Relaxed surfaces of Ga11Cu34Al6 (R3m)

Miller indices refer to the conventional cell with roughly a = 12.2 Å, c = 14.9 Å. A slab's termination, or an adsorbate's site, needn't be the most stable one. Unless it was free, the lattice is the bulk crystal's, which may come from another functional.

A (11-20) slab (12 Al, 68 Cu and 22 Ga atoms), relaxed in RPBE with the first 69 atoms held:
102
Lattice="8.8504 0 0 0.0526 12.5348 0 0 0 25.3124" pbc="T T F"
Ga 7.693 0.111 6.154
Cu 3.108 6.326 6.2
Ga 7.32 8.511 6.205
Cu 2.977 2.289 6.337
Cu 3.051 10.542 6.349
Al 7.349 4.236 6.41
Ga 1.603 4.383 6.416
Cu 1.586 0.14 6.62
Cu 6.14 2.04 6.618
Cu 8.748 6.412 6.645
Al 1.758 8.379 6.597
Cu 8.865 10.443 6.628
Cu 6.164 10.719 6.603
Cu 0.029 2.254 6.713
Cu 4.535 4.253 6.691
Cu 6.098 6.381 6.661
Al 4.201 0.157 6.833
Cu 4.408 8.468 6.751
Al 4.281 6.451 8.407
Cu 6.047 0.093 8.526
Al 1.816 1.917 8.544
Cu 4.515 2.301 8.514
Cu 1.621 6.368 8.537
Cu 6.17 8.28 8.547
Cu 0.084 8.575 8.535
Cu 4.576 10.425 8.499
Ga 1.695 10.884 8.463
Cu 8.723 0.237 8.553
Cu 0.112 4.091 8.562
Cu 6.056 4.548 8.629
Cu 3.014 4.262 8.972
Ga 7.792 6.351 9.128
Cu 2.851 8.575 9.07
Al 7.348 10.543 9.051
Ga 7.108 2.222 9.184
Cu 3.594 0.152 9.418
Cu 1.365 0.112 10.744
Cu 7.629 0.055 10.744
Cu 2.949 2.295 10.744
Cu 0.321 2.351 10.744
Ga 4.906 3.787 10.744
Cu 7.468 4.284 10.744
Ga 1.223 4.73 10.744
Cu 5.772 6.269 10.744
Cu 3.234 6.351 10.744
Ga 1.055 7.716 10.744
Cu 7.442 8.514 10.744
Ga 4.898 8.64 10.744
Cu 0.487 10.254 10.744
Ga 3.095 10.587 10.744
Cu 5.519 11.357 10.744
Cu 3.594 0.152 12.069
Ga 7.108 2.222 12.303
Ga 7.792 6.351 12.359
Cu 2.851 8.575 12.417
Al 7.348 10.543 12.436
Cu 3.014 4.262 12.515
Cu 6.046 0.095 12.937
Al 1.828 1.891 12.923
Cu 0.018 4.07 12.936
Cu 6.104 4.53 12.916
Cu 1.613 6.368 12.883
Cu 8.69 0.231 12.991
Cu 4.474 2.296 12.978
Cu 6.215 8.275 12.973
Cu 0.095 8.581 12.966
Cu 4.548 10.423 12.96
Ga 1.721 10.897 12.993
Al 4.244 6.461 13.12
Al 4.173 0.223 14.594
Cu 6.175 1.971 14.749
Cu 4.44 4.219 14.746
Cu 8.704 6.618 14.707
Cu 8.847 10.393 14.734
Cu 1.56 0.115 14.847
Cu 0.135 2.288 14.769
Ga 1.797 4.653 14.768
Cu 6.081 6.344 14.819
Al 1.938 8.064 14.785
Cu 4.497 8.554 14.773
Cu 6.184 10.729 14.775
Cu 3 10.541 15.141
Al 7.418 4.241 15.171
Cu 2.765 2.345 15.317
Ga 7.886 0.128 15.574
Cu 3.943 6.477 16.121
Ga 6.55 8.282 16.33
Cu 0.197 8.539 16.637
Cu 5.731 0.074 16.724
Cu 1.502 6.381 16.763
Cu 3.127 0.093 16.915
Cu 7.348 2.37 16.936
Cu 0.503 3.976 16.903
Cu 5.662 4.595 16.944
Cu 7.775 6.079 16.894
Cu 7.476 10.55 16.939
Cu 2.838 8.711 16.958
Ga 4.699 2.26 17.083
Ga 4.768 10.368 17.073
Ga 1.216 10.916 17.112
Ga 1.024 1.496 17.294
Ga 3.033 4.389 17.32
